Relaxed structures: amorphous SiO2/HfO2 with an oxide layer of 75% Nb and 25% Ce

Each slab has the added oxide between SiO2 below and HfO2 above. Learned potentials melted, quenched and relaxed it. DFT then relaxed only its middle, for up to 12 steps.

A slab (Ce2Hf24Nb6O115Si24), relaxed in r2SCAN:
171
Lattice="10.5 0 0 0 10.5 0 0 0 30" pbc="T T F"
O 3.506 0.895 5.36
O 6.03 0.002 5.487
O 0.724 1.404 5.511
O 8.492 1.073 5.588
O 3.828 8.836 5.799
Si 4.524 10.298 6.024
Si 2.151 1.126 6.243
Si 7.138 0.727 6.433
Si 9.848 1.529 6.368
O 7.426 4.479 6.417
O 1.508 7.546 6.361
O 4.62 3.964 6.473
O 1.972 4.996 6.569
O 9.909 5.659 6.651
O 9.697 3.078 6.774
Si 2.565 8.672 6.844
O 6.497 2.115 7.004
Si 0.924 6.165 7.035
O 1.912 10.171 6.965
O 2.488 2.455 7.139
Si 6.124 3.7 7.075
Si 3.104 3.962 7.14
Si 8.919 4.444 7.122
O 7.571 10.186 7.617
O 4.598 0.019 7.662
O 9.974 0.565 7.681
O 3.237 8.404 8.318
Si 8.942 10.105 8.499
O 6.092 4.233 8.619
O 3.309 4.565 8.605
O 0.801 6.593 8.604
O 8.658 4.427 8.741
O 9.435 8.549 8.733
Si 4.135 9.627 8.946
Si 0.085 7.709 9.532
Si 7.366 4.012 9.584
O 4.26 2.338 9.813
O 5.335 9.114 9.842
O 3.088 10.441 9.908
O 8.814 0.247 9.958
O 7.361 2.47 10.084
Si 3.658 3.76 10.05
O 1.151 8.748 10.164
O 7.604 8.546 10.754
Si 1.807 10.082 10.784
O 7.246 4.951 10.898
O 9.817 7.099 10.85
O 0.651 0.722 11.002
O 4.647 4.674 11.045
Si 6.231 9.298 11.143
O 2.347 3.731 11.158
Si 9.593 0.408 11.363
O 6.383 0.358 11.591
Si 7.146 1.818 11.554
Si 8.837 8.078 11.681
Si 6.011 4.521 11.871
O 8.672 1.511 12.13
O 9.579 9.456 12.146
O 5.673 8.307 12.335
O 2.322 9.842 12.339
O 6.37 2.998 12.412
Si 2.439 4.127 12.711
O 2.749 5.703 12.934
O 5.957 5.694 13.013
O 8.149 7.341 12.972
Si 6.536 7.2 13.196
O 1.028 3.898 13.613
O 3.465 3.239 13.665
O 0.425 0.773 14.067
Nb 1.938 10.087 14.154
Ce 3.431 6.956 14.441
O 1.21 8.264 14.37
O 6.163 7.604 14.703
O 8.436 0.034 14.837
O 3.577 9.127 14.844
O 3.163 0.988 15.062
Si 3.503 2.575 15.147
Nb 0.708 4.205 15.411
O 9.447 4.808 15.445
Nb 9.915 0.604 15.724
O 1.264 5.965 15.689
O 6.967 5.09 15.836
O 4.035 5.594 15.765
O 5.685 0.181 15.897
O 4.963 2.847 15.87
Ce 7.269 8.94 15.998
O 1.127 10.072 16.088
O 10.22 2.491 16.17
O 2.335 3.204 16.152
Hf 0.633 7.978 16.293
Si 8.379 5.397 16.515
Hf 3.941 9.902 16.702
O 8.816 6.967 16.78
O 9.433 9.309 16.775
Hf 5.348 4.743 16.918
O 2.48 8.153 17.023
O 5.338 8.378 17.028
O 8.138 1.479 17.085
Nb 6.229 1.646 17.117
O 3.769 1.232 17.892
O 8.538 4.569 17.933
O 6.333 3.23 18.056
O 6.332 6.043 18.22
Hf 9.464 2.709 18.314
O 0.658 4.025 18.287
O 0.578 6.851 18.325
O 0.624 1.491 18.377
O 3.832 4.145 18.351
O 6.084 0.356 18.456
Hf 2.35 2.718 18.556
O 7.4 8.693 18.62
O 0.61 9.213 18.627
O 3.89 6.823 18.765
Hf 9.318 8.07 18.772
O 3.882 9.252 18.792
Nb 2.218 7.922 19.048
Nb 5.557 7.901 18.979
O 9.04 1.232 19.721
Hf 7.332 5.138 19.859
Hf 0.355 5.278 19.872
O 9.048 6.455 19.922
Hf 0.537 0.204 19.981
Hf 4.264 0.416 20.029
Hf 3.986 5.22 20.049
Hf 7.389 0.107 20.066
O 2.388 1.281 20.119
O 9.232 3.889 20.288
O 2.057 6.468 20.293
O 2.235 3.932 20.368
O 5.821 6.648 20.435
O 9.236 9.291 20.429
O 5.687 4.102 20.474
O 2.098 9.175 20.51
O 5.695 9.232 20.471
O 5.868 1.327 20.644
O 0.466 5.106 22.099
O 3.951 5.106 22.099
O 7.455 5.105 22.095
O 0.464 10.357 22.103
O 3.96 10.355 22.107
O 7.463 10.356 22.109
O 0.465 2.579 22.302
O 3.962 2.579 22.3
O 7.467 2.58 22.297
O 0.459 7.831 22.294
O 3.958 7.83 22.3
O 7.46 7.83 22.291
Hf 2.213 3.697 22.587
Hf 5.713 3.695 22.581
Hf 9.216 3.694 22.584
Hf 2.209 8.947 22.588
Hf 5.71 8.947 22.591
Hf 9.211 8.947 22.587
Hf 0.465 1.108 23.691
Hf 3.964 1.11 23.691
Hf 7.465 1.112 23.691
Hf 0.459 6.361 23.684
Hf 3.956 6.357 23.685
Hf 7.458 6.36 23.68
O 5.706 5.066 24.05
O 2.216 2.259 24.118
O 5.716 2.259 24.11
O 9.214 2.26 24.117
O 2.209 5.067 24.061
O 9.209 5.069 24.051
O 2.205 7.51 24.114
O 5.711 7.507 24.112
O 9.206 7.509 24.111
O 2.212 10.316 24.062
O 5.713 10.317 24.064
O 9.218 10.317 24.061

A slab (Ce2Hf24Nb6O115Si24), relaxed in r2SCAN:
171
Lattice="10.5 0 0 0 10.5 0 0 0 30" pbc="T T F"
O 4.682 3.587 5.442
O 3.889 1.062 5.527
O 5.248 6.187 5.52
O 7.399 4.626 5.554
O 4.439 8.883 5.617
O 2.062 2.992 5.879
Si 5.783 4.693 5.938
O 0.279 1.008 5.959
O 9.86 3.636 6.13
Si 3.622 2.554 6.165
O 8.658 9.953 6.215
O 9.553 6.292 6.288
Si 5.192 7.603 6.315
Si 4.602 10.347 6.324
O 6.201 0.14 6.491
Si 0.587 2.57 6.451
Si 8.778 4.847 6.455
O 6.732 8.081 6.592
O 0.325 8.695 6.726
Si 10.162 10.208 6.756
Si 7.301 9.563 6.994
Si 10.303 7.266 7.38
O 5.727 4.439 7.53
O 4.367 7.405 7.685
O 3.867 2.398 7.785
O 4.069 10.345 7.869
O 8.222 4.952 8.002
O 1.017 6.368 7.996
O 0.714 2.523 8.067
O 10.142 0.188 8.31
O 9.318 7.638 8.624
O 7.586 9.566 8.597
Si 6.739 4.906 8.688
Si 4.22 1.172 8.811
O 6.716 6.66 8.868
Si 10.347 1.604 9.078
Si 4.479 6.776 9.158
Si 7.782 7.886 9.155
O 5.709 1.147 9.478
O 8.861 2.137 9.546
O 2.939 6.503 9.509
Si 1.383 6.587 9.589
O 4.944 5.199 9.71
O 3.09 1.043 9.886
O 7.146 4.064 9.997
O 0.869 8.014 10.235
O 4.876 7.84 10.339
O 0.739 1.743 10.447
O 0.837 5.368 10.494
Si 8.283 3.172 10.683
O 7.733 8.347 10.687
Ce 7.002 0.058 10.835
O 2.901 3.488 10.877
Si 2.296 1.911 10.992
Si 4.144 4.535 11.121
O 9.103 10.263 11.226
O 9.235 6.609 11.261
Nb 9.817 8.465 11.293
O 9.391 3.98 11.497
Si 10.202 5.374 11.653
O 7.467 2.252 11.777
O 5.227 3.614 11.9
O 3.816 5.923 11.927
Si 4.606 7.4 11.931
O 5.517 0.859 12.405
O 2.567 1.153 12.353
O 6.087 6.989 12.473
Si 6.014 2.407 12.62
O 4.005 8.671 12.695
O 10.419 8.378 12.964
O 0.261 5.653 13.143
Hf 3.7 0.035 13.658
Si 6.711 7.306 13.918
O 6.828 8.974 14.035
O 8.271 6.94 14.058
O 6.293 2.745 14.16
O 3.937 1.825 14.508
Nb 10.198 6.937 14.494
O 1.963 10.153 14.563
O 5.822 6.603 15.055
Si 5.019 2.73 15.22
O 4.512 4.263 15.367
O 1.095 7.433 15.528
O 9.588 8.955 15.535
O 4.665 9.882 15.537
O 9.64 5.503 15.665
Nb 7.758 9.344 15.673
O 7.417 0.505 16.246
Ce 1.333 9.585 16.336
O 7.742 2.971 16.411
Nb 5.081 5.604 16.554
O 5.332 2.23 16.735
O 3.678 6.72 16.777
Nb 8.932 4.348 16.917
O 7.029 8.201 16.894
O 10.356 3.185 17.051
Si 4.587 10.149 17.116
O 7.049 5.383 17.201
O 3.25 0.529 17.435
Nb 7.157 1.875 17.856
O 4.304 4.308 18.079
O 4.582 8.866 18.12
O 0.829 0.22 18.17
O 5.681 0.414 18.226
O 1.798 8.414 18.338
O 9.236 5.755 18.416
O 8.681 0.748 18.48
Hf 7.405 7.036 18.502
O 9.082 8.316 18.548
Hf 3.973 2.191 18.576
Hf 0.029 1.994 18.745
O 2.004 2.706 18.68
O 1.79 5.863 18.722
O 5.407 6.457 18.703
O 8.505 3.201 18.794
Hf 3.467 7.173 18.803
Hf 0.233 7.228 19.026
O 6.049 2.798 19.172
Hf 5.296 4.671 19.892
O 6.974 8.508 19.909
Hf 1.84 9.883 19.944
Hf 2.054 4.322 20.028
Hf 5.328 9.749 20.018
Hf 8.76 9.832 19.998
O 3.655 0.674 20.228
O 0.184 3.415 20.238
Hf 9.046 4.585 20.151
O 7.217 5.592 20.331
O 3.505 8.603 20.322
O 3.786 3.325 20.365
O 0.236 8.673 20.393
O 7.075 0.459 20.546
O 0.068 0.713 20.487
O 3.631 5.854 20.48
O 0.001 5.963 20.579
O 1.86 4.72 22.142
O 5.358 4.719 22.141
O 8.854 4.721 22.144
O 1.869 9.97 22.138
O 5.37 9.969 22.142
O 8.865 9.971 22.138
O 1.862 1.999 22.331
O 5.363 1.998 22.338
O 8.862 2.002 22.335
O 1.863 7.248 22.335
O 5.365 7.249 22.338
O 8.864 7.249 22.337
Hf 0.112 0.886 22.617
Hf 3.612 0.885 22.621
Hf 7.113 0.885 22.625
Hf 0.112 6.135 22.624
Hf 3.613 6.135 22.622
Hf 7.112 6.134 22.626
Hf 1.86 3.47 23.725
Hf 5.359 3.473 23.727
Hf 8.859 3.471 23.728
Hf 1.866 8.723 23.723
Hf 5.367 8.722 23.728
Hf 8.866 8.722 23.725
O 0.112 2.324 24.148
O 3.607 2.327 24.147
O 0.105 4.767 24.098
O 3.608 4.77 24.099
O 7.103 4.767 24.102
O 3.615 7.578 24.147
O 0.115 10.018 24.09
O 3.617 10.021 24.099
O 7.119 10.018 24.101
O 7.111 2.324 24.152
O 0.117 7.576 24.152
O 7.117 7.575 24.153

A slab (Ce2Hf24Nb6O115Si24), relaxed in r2SCAN:
171
Lattice="10.5 0 0 0 10.5 0 0 0 30" pbc="T T F"
O 6.951 3.549 5.386
O 6.337 0.711 5.455
O 8.089 6.135 5.711
O 4.456 2.57 5.756
O 9.718 8.455 5.768
Si 6.037 2.273 5.897
O 7.079 8.586 5.938
O 1.895 8.942 5.92
O 0.237 0.528 6.062
Si 8.378 7.651 6.303
O 2.039 2.406 6.393
Si 7.242 4.876 6.358
O 3.613 6.975 6.447
Si 0.393 9.435 6.362
O 4.548 9.423 6.427
Si 6.135 9.835 6.377
O 5.799 5.492 6.752
Si 3.227 8.515 6.775
O 9.952 2.892 6.884
Si 0.662 1.818 6.969
Si 3.451 2.865 7.012
O 3.433 4.455 7.294
Si 4.321 5.8 7.318
O 6.229 2.314 7.495
O 8.01 4.345 7.702
O 8.595 7.397 7.891
O 6.647 10.227 7.874
O 0.296 9.447 7.975
Si 8.977 3.139 8.166
O 2.76 8.645 8.349
O 3.767 2.085 8.429
Si 6.831 1.205 8.495
O 0.946 1.65 8.579
O 8.358 1.677 8.597
O 4.397 6.359 8.814
Si 1.286 8.733 9.036
O 0.512 7.299 9.213
Si 9.335 7.425 9.318
O 9.702 3.707 9.517
O 5.985 1.22 9.838
Si 4.692 2.214 9.783
O 5.322 3.695 10.02
Si 0.656 0.917 10.053
O 8.656 8.68 10.061
O 8.89 6.135 10.177
O 1.323 9.906 10.165
Si 4.498 6.784 10.376
O 5.088 8.295 10.553
Si 9.212 4.66 10.74
O 9.734 0.807 10.877
O 5.904 6.024 10.928
O 1.416 1.991 10.977
O 3.944 1.691 11.082
Si 6.147 4.446 11.216
O 3.154 6.352 11.155
O 7.742 4.126 11.258
Ce 7.046 8.408 11.48
Si 2.652 2.066 11.943
O 10.31 4.737 11.956
O 2.813 3.643 12.403
Si 9.598 0.792 12.529
O 5.475 4.044 12.629
Hf 1.795 5.736 12.625
O 8.771 8.006 12.65
O 0.992 7.545 12.773
O 8.048 0.576 13.05
O 10.171 2.186 13.139
O 10.464 10.002 13.095
O 2.666 1.115 13.217
O 6.053 7.574 13.262
Si 10.198 8.404 13.263
Si 4.079 4.088 13.445
O 3.513 5.552 13.779
Nb 9.586 3.912 13.947
O 7.909 3.121 14.044
O 8.788 5.689 14.297
O 0.96 5.05 14.38
O 4.149 2.853 14.519
Si 3.086 1.551 14.742
Nb 7.493 1.339 14.873
O 10.127 8.014 14.882
Nb 5.997 7.117 15.014
O 3.679 0.218 15.41
O 1.803 2.142 15.448
O 5.689 5.271 15.41
Si 9.113 6.811 15.435
O 6.394 10.419 15.471
O 9.989 3.499 15.717
O 4.73 8.159 15.733
O 8.979 1.031 15.793
O 7.669 7.492 15.8
Ce 2.037 8.729 15.954
O 6.438 2.477 16.104
O 0.934 10.276 16.423
Hf 0.952 4.987 16.515
Hf 0.269 1.696 16.665
Nb 5.486 3.946 16.748
O 9.86 6.132 16.681
O 2.189 6.696 16.791
Nb 5.087 10.081 16.924
O 3.684 3.862 17.132
O 3.389 9.189 17.549
O 1.048 3.29 17.629
O 4.575 0.953 17.976
O 6.247 4.662 18.238
O 6.044 9.147 18.265
O 9.917 1.159 18.484
O 7.099 1.347 18.717
O 1.24 5.311 18.731
O 1.288 8.635 18.804
O 8.923 8.89 18.794
O 2.079 1.542 19.041
Hf 2.692 3.579 18.977
Hf 2.513 6.955 18.96
Nb 8.425 0.078 19.225
Hf 2.888 10.201 19.329
O 3.778 5.428 19.495
O 4.45 3.05 19.846
O 3.822 8.189 19.851
Hf 5.77 1.614 20.198
Hf 5.625 4.922 20.224
Hf 0.369 1.734 20.295
O 9.675 3.338 20.253
Hf 10.451 8.495 20.326
Hf 5.667 8.659 20.261
Hf 0.017 5.116 20.404
O 9.461 6.763 20.396
O 4.485 0.021 20.461
O 6.397 6.793 20.61
O 9.583 0.029 20.723
O 7.008 10.268 20.734
O 6.771 3.353 20.82
O 1.662 3.457 20.762
O 1.51 6.878 20.762
O 1.562 10.27 20.821
O 0.412 1.603 22.417
O 5.661 1.603 22.424
O 0.412 5.104 22.418
O 5.662 5.103 22.424
O 0.413 8.602 22.419
O 5.663 8.602 22.423
O 2.94 1.598 22.619
O 8.188 1.598 22.619
O 2.94 5.098 22.617
O 8.188 5.099 22.618
O 2.941 8.598 22.615
O 8.19 8.597 22.619
Hf 1.827 3.348 22.902
Hf 7.076 3.348 22.907
Hf 1.827 6.848 22.901
Hf 7.076 6.848 22.907
Hf 1.828 10.348 22.902
Hf 7.077 10.347 22.908
Hf 4.412 1.597 24.008
Hf 9.665 1.597 24.003
Hf 4.412 5.097 24.008
Hf 9.664 5.098 24.004
Hf 4.412 8.596 24.006
Hf 9.665 8.596 24.005
O 0.459 3.349 24.374
O 3.267 3.349 24.43
O 5.708 3.35 24.381
O 8.519 3.348 24.43
O 3.266 6.848 24.429
O 8.519 6.847 24.432
O 0.46 6.851 24.376
O 5.708 6.851 24.381
O 3.268 10.348 24.43
O 5.708 10.35 24.38
O 8.52 10.347 24.431
O 0.459 10.352 24.375

A slab (Ce2Hf24Nb6O115Si24), relaxed in r2SCAN:
171
Lattice="10.5 0 0 0 10.5 0 0 0 30" pbc="T T F"
O 7.549 8.555 5.333
O 9.002 6.321 5.514
O 10.416 8.448 5.47
O 5.518 10.246 5.677
O 6.22 2.295 5.864
Si 8.935 7.883 5.874
O 3.552 1.296 5.974
O 8.865 1.651 6.057
O 2.024 6.709 6.127
O 2.268 9.375 6.086
O 0.997 1.225 6.203
O 8.237 4.099 6.324
O 0.493 4.634 6.272
Si 5.123 1.172 6.354
Si 1.264 8.144 6.373
Si 6.49 9.203 6.412
Si 9.44 5.14 6.542
Si 2.34 0.419 6.608
Si 7.66 2.62 6.576
Si 10.136 1.412 7.027
Si 1.809 5.321 6.993
O 3.163 4.462 7.295
O 5.609 8.139 7.267
O 8.773 8.165 7.482
O 7.305 10.165 7.46
O 9.89 0.076 7.906
O 0.75 8.021 7.922
O 5.156 1.197 7.992
O 9.471 5.821 8.02
O 10.246 2.674 8.056
O 2.434 0.303 8.218
O 7.465 2.416 8.18
Si 8.641 9.618 8.184
O 1.423 5.681 8.546
O 5.323 3.706 8.693
Si 4.047 4.688 8.687
O 4.529 6.225 8.698
Si 0.167 6.698 8.719
Si 5.025 7.752 8.743
Si 6.013 2.256 8.889
O 3.753 8.69 9.159
Si 3.082 10.1 9.511
Si 0.031 2.602 9.642
O 1.599 2.276 9.829
O 6.156 8.006 9.85
O 8.351 9.532 9.752
O 3.309 4.385 10.107
O 3.918 0.872 10.217
O 10.188 4.073 10.189
O 10.297 7.166 10.223
O 6.425 1.871 10.389
O 9.768 1.524 10.609
Si 7.233 8.847 10.706
O 1.928 10.283 10.716
Si 2.466 1.355 10.843
Si 2.872 4.117 11.63
O 8.054 7.792 11.583
O 6.491 10 11.571
Si 9.52 7.137 11.667
Si 6.574 1.116 11.802
Si 10.386 4.442 11.756
O 2.687 2.442 12.03
O 1.454 4.823 11.961
O 9.338 5.594 12.092
Si 9.601 1.652 12.236
O 8.02 1.382 12.554
O 9.972 3.174 12.63
O 4.018 4.338 12.713
O 5.565 1.763 12.854
O 10.338 7.762 12.912
O 0.034 0.735 13.163
Nb 4.125 2.689 13.873
O 3.382 1.057 14.298
Si 9.792 8.023 14.432
O 8.174 8.201 14.379
O 0.167 9.251 14.976
O 2.924 3.632 15.144
Nb 10.412 0.665 15.15
O 9.447 2.33 15.181
O 5.413 3.191 15.165
Ce 7.357 1.91 15.292
O 5.928 0.215 15.386
O 8.544 0.075 15.644
O 10.011 6.886 15.618
Hf 7.015 9.066 15.712
O 5.22 8.197 16.076
O 1.363 0.87 16.233
Ce 3.688 0.027 16.27
Nb 3.941 3.843 16.692
O 5.159 5.248 16.767
O 4.109 1.912 17.009
O 2.695 5.416 17.137
O 2.789 8.627 17.141
O 8.003 5.654 17.329
Hf 4.161 6.992 17.264
O 7.187 1.791 17.433
Nb 9.362 6.874 17.401
O 7.913 8.495 17.4
O 10.451 5.775 18.529
O 10.481 8.164 18.616
O 3.289 3.507 18.716
O 3.217 0.119 18.783
O 5.485 7.017 18.834
O 5.866 10.101 18.794
O 0.726 0.209 18.997
O 0.794 3.367 18.983
O 6.005 3.555 19.038
O 8.471 3.553 18.972
Hf 1.938 5.12 19.043
Hf 1.924 8.95 19.026
O 8.316 0.113 19.122
O 2.807 7.028 19.109
Nb 7.39 1.98 19.233
Hf 2.034 1.769 19.307
Hf 7.273 5.243 19.263
O 8.162 7.117 19.332
Nb 7.348 8.954 19.348
Hf 4.644 10.486 20.376
Hf 9.913 0.067 20.501
Hf 4.623 3.552 20.481
Hf 9.932 3.632 20.471
Hf 4.411 7.006 20.55
Hf 9.928 7.083 20.453
O 3.429 5.172 20.603
O 3.481 8.862 20.596
O 3.552 1.796 20.674
O 8.841 1.864 20.681
O 8.729 5.268 20.745
O 6.111 1.676 20.776
O 8.727 8.886 20.806
O 0.802 5.377 20.887
O 5.962 5.356 20.912
O 0.808 8.755 20.916
O 6.072 8.752 20.899
O 0.859 1.787 20.976
O 4.928 0.048 22.581
O 10.178 0.047 22.573
O 4.923 3.551 22.583
O 10.175 3.555 22.573
O 4.924 7.048 22.582
O 10.175 7.047 22.573
O 2.205 0.043 22.772
O 7.453 0.046 22.773
O 2.203 3.543 22.775
O 7.45 3.547 22.778
O 2.203 7.043 22.777
O 7.452 7.046 22.778
Hf 1.093 1.792 23.057
Hf 6.34 1.795 23.066
Hf 1.089 5.293 23.06
Hf 6.338 5.297 23.068
Hf 1.092 8.792 23.057
Hf 6.341 8.796 23.066
Hf 3.675 0.042 24.164
Hf 8.929 0.044 24.158
Hf 3.673 3.542 24.167
Hf 8.928 3.546 24.16
Hf 3.675 7.042 24.167
Hf 8.929 7.044 24.161
O 4.971 1.796 24.538
O 10.223 1.798 24.527
O 4.968 5.297 24.541
O 10.221 5.298 24.534
O 4.97 8.795 24.538
O 10.223 8.794 24.529
O 2.528 1.791 24.588
O 7.783 1.795 24.588
O 2.527 5.291 24.59
O 7.781 5.296 24.591
O 2.528 8.794 24.588
O 7.782 8.797 24.589

A slab (Ce2Hf24Nb6O115Si24), relaxed in r2SCAN:
171
Lattice="10.5 0 0 0 10.5 0 0 0 30" pbc="T T F"
O 5.884 4.93 5.42
O 6.747 2.186 5.506
O 7.482 9.965 5.572
O 4.007 6.961 5.705
O 6.456 7.503 5.718
O 4.28 2.982 5.869
O 2.08 8.963 5.912
O 2.395 1.121 5.988
O 1.597 6.34 6.042
Si 5.82 3.424 6.076
O 1.711 3.65 6.072
Si 5.43 6.338 6.147
Si 7.099 0.85 6.373
Si 2.645 7.499 6.394
O 8.898 7.745 6.431
Si 7.484 8.54 6.384
Si 2.865 2.581 6.509
O 9.919 5.189 6.492
Si 1.023 4.974 6.683
Si 1.762 10.338 6.743
O 0.201 0.15 7.072
O 5.765 0.5 7.272
Si 9.241 6.435 7.321
O 8.332 1.097 7.392
O 6.34 3.605 7.617
O 5.428 6.012 7.763
O 7.07 8.876 7.932
O 7.943 5.783 8.012
O 2.886 7.628 7.999
O 3.097 2.569 8.108
Si 9.657 0.679 8.203
O 2.472 10.2 8.187
O 1.308 4.886 8.285
Si 6.574 5.019 8.399
O 10.321 6.966 8.442
Si 6.027 9.979 8.523
Si 3.154 8.936 8.92
O 10.076 2.051 8.997
O 4.735 9.194 9.051
Si 0.44 5.765 9.348
O 9.301 10.069 9.335
O 6.564 0.389 9.717
Si 3.075 3.128 9.666
O 9.893 4.62 9.811
O 6.689 4.553 9.922
O 3.818 4.584 9.982
Si 10.448 3.115 10.143
O 1.569 3.129 10.297
O 2.725 8.369 10.351
O 3.9 2.041 10.556
O 1.147 6.372 10.616
Si 9.115 9.65 10.9
O 5.638 6.657 11.096
O 8.629 8.111 11.103
Si 4.509 5.457 11.226
Si 6.666 0.802 11.263
O 6.965 2.367 11.42
Si 6.796 3.945 11.424
Si 2.213 7.266 11.405
O 0.048 9.973 11.543
O 2.634 0.008 11.622
O 9.691 2.85 11.555
O 7.973 10.48 11.763
Si 3.784 1.112 11.883
O 3.297 6.219 11.995
O 5.285 0.471 12.056
O 5.367 4.372 12.123
O 8.022 4.697 12.195
Ce 7.35 7.026 12.404
Si 1.402 9.779 12.387
O 1.588 8.173 12.592
Si 9.715 3.883 12.847
O 10.494 5.361 12.843
O 3.266 1.89 13.211
O 0.672 3.062 13.415
O 1.203 0.079 13.78
O 3.905 9.124 14.125
O 8.836 7.099 14.157
Nb 1.674 1.844 14.305
O 6.454 7.73 14.335
O 9.041 4.005 14.364
Nb 10.28 5.891 14.657
O 1.08 6.941 15.424
Nb 4.885 8.532 15.396
O 10.408 1.593 15.519
O 0.597 4.518 15.802
O 7.44 2.262 15.892
Hf 7.887 7.734 15.933
O 6.661 9.631 15.938
O 2.572 1.964 15.954
O 4.693 6.666 15.978
O 9.296 8.972 16.26
O 1.838 9.841 16.355
Ce 9.273 3.303 16.52
O 9.007 5.975 16.467
O 4.91 1.374 16.677
Hf 10.457 10.498 16.659
Nb 6.636 0.867 16.761
O 4.26 9.447 16.956
Nb 3.07 0.505 17.16
Hf 1.396 5.956 17.204
O 3.018 4.742 17.37
Nb 4.505 5.774 17.632
O 8.86 0.935 17.695
O 7.04 7.224 17.81
O 1.171 0.98 18.03
O 5.653 4.396 18.039
O 2.929 7.197 17.994
O 0.239 4.575 18.264
O 0.283 7.213 18.372
O 8.158 4.072 18.541
Hf 8.854 5.98 18.633
O 6.578 0.733 18.691
O 3.407 0.611 19.105
O 4.927 6.502 19.471
O 8.644 7.824 19.611
Hf 8.566 0.771 19.704
Hf 6.608 7.81 19.844
Hf 6.451 3.949 19.866
Hf 3.315 7.701 19.851
O 10.15 9.97 19.922
Hf 1.366 0.77 19.979
O 10.122 2.14 19.99
O 4.897 9.045 20.041
Hf 5.241 0.674 20.181
O 5.002 2.604 20.165
Hf 0.461 3.95 20.156
Hf 0.023 7.864 20.226
O 9.962 5.77 20.416
O 7.245 5.862 20.409
O 2.167 6.207 20.55
O 2.025 9.245 20.479
O 7.563 2.367 20.575
O 2.032 2.627 20.552
O 7.348 9.738 20.562
O 0.893 0.74 22.163
O 6.144 0.738 22.165
O 0.889 4.228 22.173
O 6.14 4.227 22.167
O 0.891 7.726 22.162
O 6.142 7.728 22.16
O 3.417 0.731 22.354
O 8.667 0.734 22.361
O 3.414 4.227 22.367
O 8.665 4.231 22.37
O 3.413 7.724 22.351
O 8.664 7.732 22.358
Hf 7.549 5.98 22.649
Hf 2.301 9.478 22.64
Hf 7.552 9.482 22.648
Hf 2.297 2.478 22.653
Hf 7.549 2.482 22.655
Hf 2.297 5.975 22.652
Hf 4.883 0.727 23.744
Hf 10.137 0.732 23.747
Hf 4.885 4.226 23.75
Hf 4.882 7.725 23.739
Hf 10.133 7.731 23.745
Hf 10.133 4.23 23.756
O 0.925 2.477 24.126
O 6.173 2.479 24.124
O 0.924 5.982 24.123
O 6.173 5.979 24.116
O 0.925 9.482 24.107
O 6.173 9.479 24.111
O 3.734 2.473 24.179
O 8.985 2.48 24.183
O 3.735 5.98 24.175
O 8.983 5.986 24.177
O 3.734 9.475 24.165
O 8.986 9.481 24.176
